Relaxed point defects in Zr3Al (Pm-3n)

Each is one defect in a periodic cell, named by the atoms that it adds and removes. Nearby atoms may have rearranged, and its site needn't be the most stable one. Unless it was free, the lattice is the bulk crystal's, which may come from another functional.

One interstitial O atom (Al16OZr48, net moment 5.6 μB), relaxed in r2SCAN with the lattice free:
65
Lattice="11.1392 0 0 0 11.1392 0 0 0 11.0757" pbc="T T T"
Zr 2.785 1.326 0.027
Zr 2.785 9.795 0.027
Al 5.58 11.13 0.004
Al 11.129 11.13 0.004
Zr 5.585 2.76 1.383
Zr 11.124 2.76 1.383
O 2.785 5.561 1.383
Zr 5.585 8.361 1.383
Zr 11.124 8.361 1.383
Zr 7.019 5.561 2.739
Zr 9.69 5.561 2.739
Al 2.785 2.686 2.817
Al 8.355 2.766 2.761
Zr 1.286 5.561 2.809
Zr 4.284 5.561 2.809
Al 2.785 8.436 2.817
Al 8.355 8.355 2.761
Zr 1.381 11.13 2.803
Zr 4.189 11.13 2.803
Zr 6.967 11.13 2.773
Zr 9.742 11.13 2.773
Zr 0.002 2.778 4.155
Zr 5.568 2.778 4.155
Zr 0.002 8.344 4.155
Zr 5.568 8.344 4.155
Zr 8.355 1.386 5.539
Zr 2.785 4.182 5.505
Zr 8.355 4.163 5.536
Zr 2.785 6.939 5.505
Zr 8.355 6.958 5.536
Zr 8.355 9.735 5.539
Al 0 11.13 5.542
Al 5.57 11.13 5.542
Zr 2.785 1.388 5.558
Al 0.002 5.561 5.552
Al 5.568 5.561 5.552
Zr 2.785 9.733 5.558
Zr 5.574 2.771 6.921
Zr 11.135 2.771 6.921
Zr 5.574 8.35 6.921
Zr 11.135 8.35 6.921
Al 2.785 2.777 8.289
Al 8.355 2.775 8.299
Zr 1.407 5.561 8.336
Zr 4.163 5.561 8.336
Zr 6.958 5.561 8.283
Zr 9.751 5.561 8.283
Al 2.785 8.344 8.289
Al 8.355 8.346 8.299
Zr 1.387 11.13 8.305
Zr 4.183 11.13 8.305
Zr 6.959 11.13 8.302
Zr 9.75 11.13 8.302
Zr 0.002 2.778 9.687
Zr 5.568 2.778 9.687
Zr 0.002 8.344 9.687
Zr 5.568 8.344 9.687
Zr 2.785 4.061 11.032
Zr 8.355 4.157 11.038
Al 5.66 5.561 11.025
Al 11.049 5.561 11.025
Zr 8.355 6.964 11.038
Zr 2.785 7.06 11.032
Zr 8.355 1.378 11.068
Zr 8.355 9.743 11.068
